Relaxed structures: IrPt3Sb8

Films of IrPt3Sb8 with (0001) faces were cut to different thicknesses. Each has the bulk's composition, and bare surfaces. Indices refer to the conventional cell of the ordered crystal (R-3). On the cubic axes of the simpler crystal in which Ir and Pt aren't told apart, (0001) is of the type {111}. The in-plane lattice was held at the bulk's, and all atoms relaxed.

The (0001) surface of IrPt3Sb8 (R-3), 3.7 Å film, relaxed in r2SCAN:
12
Lattice="9.1626 0 0 -4.5813 7.935 0 0 0 15.7696" pbc="T T F"
Sb 4.581 2.645 6.96
Sb 0 2.698 6.959
Sb -2.245 6.586 6.959
Sb 2.245 6.586 6.959
Pt 2.291 1.323 7.885
Pt 6.872 1.323 7.885
Ir 0 5.29 7.885
Pt 4.581 5.29 7.885
Sb 0 0 8.81
Sb -2.245 3.994 8.81
Sb 2.245 3.994 8.81
Sb 0 7.882 8.81

The (0001) surface of IrPt3Sb8 (R-3), 3.7 Å film, relaxed in PBEsol:
12
Lattice="9.1062 0 0 -4.5531 7.8862 0 0 0 15.7696" pbc="T T F"
Sb 4.553 2.629 6.975
Sb 0 2.679 6.972
Sb -2.233 6.547 6.972
Sb 2.233 6.547 6.972
Pt 2.277 1.314 7.885
Pt 6.83 1.314 7.885
Ir 0 5.257 7.885
Pt 4.553 5.257 7.885
Sb 0 0 8.794
Sb -2.233 3.968 8.798
Sb 2.233 3.968 8.798
Sb 0 7.836 8.798

The (0001) surface of IrPt3Sb8 (R-3), 7.5 Å film, relaxed in r2SCAN:
24
Lattice="9.1626 0 0 -4.5813 7.935 0 0 0 19.5025" pbc="T T F"
Sb -0.441 2.885 6.734
Sb 2.304 6.111 6.734
Sb -1.863 6.875 6.734
Sb 4.581 2.645 7.32
Ir 0 5.29 7.78
Pt 2.294 1.347 7.95
Pt 6.849 1.313 7.95
Pt 4.6 5.275 7.95
Sb 0 0 8.303
Sb 1.113 3.363 9.266
Sb -2.226 5.29 9.266
Sb 1.112 7.218 9.266
Sb 3.469 0.717 10.237
Sb 6.807 2.645 10.237
Sb 3.468 4.572 10.237
Sb 0 0 11.2
Pt -0.019 2.66 11.552
Pt -2.268 6.622 11.552
Pt 2.287 6.588 11.552
Ir 4.581 2.645 11.723
Sb 0 5.29 12.183
Sb 6.444 1.06 12.769
Sb 2.278 1.824 12.769
Sb 5.023 5.05 12.769

The (0001) surface of IrPt3Sb8 (R-3), 7.5 Å film, relaxed in PBEsol:
24
Lattice="9.1062 0 0 -4.5531 7.8862 0 0 0 19.5025" pbc="T T F"
Sb -0.281 2.81 6.781
Sb 2.26 6.238 6.781
Sb -1.979 6.725 6.781
Sb 4.553 2.629 7.312
Ir 0 5.257 7.813
Pt 6.794 1.191 7.88
Pt 2.187 1.407 7.88
Pt 4.678 5.288 7.88
Sb 0 0 8.332
Sb 1.055 3.369 9.369
Sb -2.163 5.288 9.369
Sb 1.108 7.116 9.369
Sb 3.445 0.771 10.133
Sb 6.716 2.598 10.133
Sb 3.498 4.518 10.133
Sb 0 0 11.17
Pt -0.124 2.598 11.623
Pt 2.366 6.48 11.623
Pt -2.241 6.695 11.623
Ir 4.553 2.629 11.69
Sb 0 5.257 12.19
Sb 6.532 1.161 12.721
Sb 2.293 1.649 12.721
Sb 4.834 5.076 12.721

The (0001) surface of IrPt3Sb8 (R-3), 11.2 Å film, relaxed in r2SCAN:
36
Lattice="9.1626 0 0 -4.5813 7.935 0 0 0 23.2354" pbc="T T F"
Sb -0.318 2.849 6.782
Sb 2.273 6.235 6.782
Sb -1.955 6.786 6.782
Sb 4.581 2.645 7.263
Ir 0 5.29 7.836
Pt 6.865 1.276 7.886
Pt 2.254 1.352 7.886
Pt 4.625 5.307 7.886
Sb 0 0 8.296
Sb 1.174 3.373 9.295
Sb -2.247 5.232 9.295
Sb 1.073 7.265 9.295
Sb 3.411 0.751 10.195
Sb 6.807 2.579 10.195
Sb 3.526 4.606 10.195
Sb 0 0 11.135
Pt 0 2.645 11.618
Ir 4.581 2.645 11.618
Pt -2.291 6.613 11.618
Pt 2.291 6.613 11.618
Sb 0 5.29 12.101
Sb 5.636 0.684 13.041
Sb 2.356 2.711 13.041
Sb 5.752 4.539 13.041
Sb 2.247 0.058 13.94
Sb 7.989 1.917 13.94
Sb 3.508 5.96 13.94
Sb 0 5.29 14.939
Pt -2.254 3.938 15.349
Pt 2.298 4.014 15.349
Pt -0.044 7.918 15.349
Ir 0 0 15.4
Sb 4.581 2.645 15.972
Sb 0.318 2.441 16.453
Sb -2.627 6.439 16.453
Sb 2.309 6.99 16.453

The (0001) surface of IrPt3Sb8 (R-3), 11.2 Å film, relaxed in PBEsol:
36
Lattice="9.1062 0 0 -4.5531 7.8862 0 0 0 23.2354" pbc="T T F"
Sb -0.292 2.814 6.814
Sb 2.262 6.226 6.814
Sb -1.97 6.732 6.814
Sb 4.553 2.629 7.308
Pt 6.813 1.241 7.877
Pt 2.221 1.366 7.877
Ir 0 5.257 7.85
Pt 4.625 5.28 7.877
Sb 0 0 8.329
Sb 1.176 3.372 9.322
Sb -2.221 5.182 9.322
Sb 1.045 7.218 9.322
Sb 3.352 0.765 10.201
Sb 6.767 2.52 10.201
Sb 3.54 4.6 10.201
Sb 0 0 11.161
Pt 0 2.629 11.618
Ir 4.553 2.629 11.618
Pt -2.277 6.572 11.618
Pt 2.277 6.572 11.618
Sb 0 5.257 12.075
Sb 5.566 0.657 13.034
Sb 2.339 2.737 13.034
Sb 5.754 4.492 13.034
Sb 2.221 0.075 13.914
Sb 7.931 1.886 13.914
Sb 3.508 5.925 13.914
Sb 0 5.257 14.907
Ir 0 0 15.385
Pt -2.221 3.892 15.358
Pt 2.293 4.017 15.358
Pt -0.072 7.864 15.358
Sb 4.553 2.629 15.927
Sb 0.292 2.444 16.421
Sb -2.583 6.412 16.421
Sb 2.291 6.917 16.421
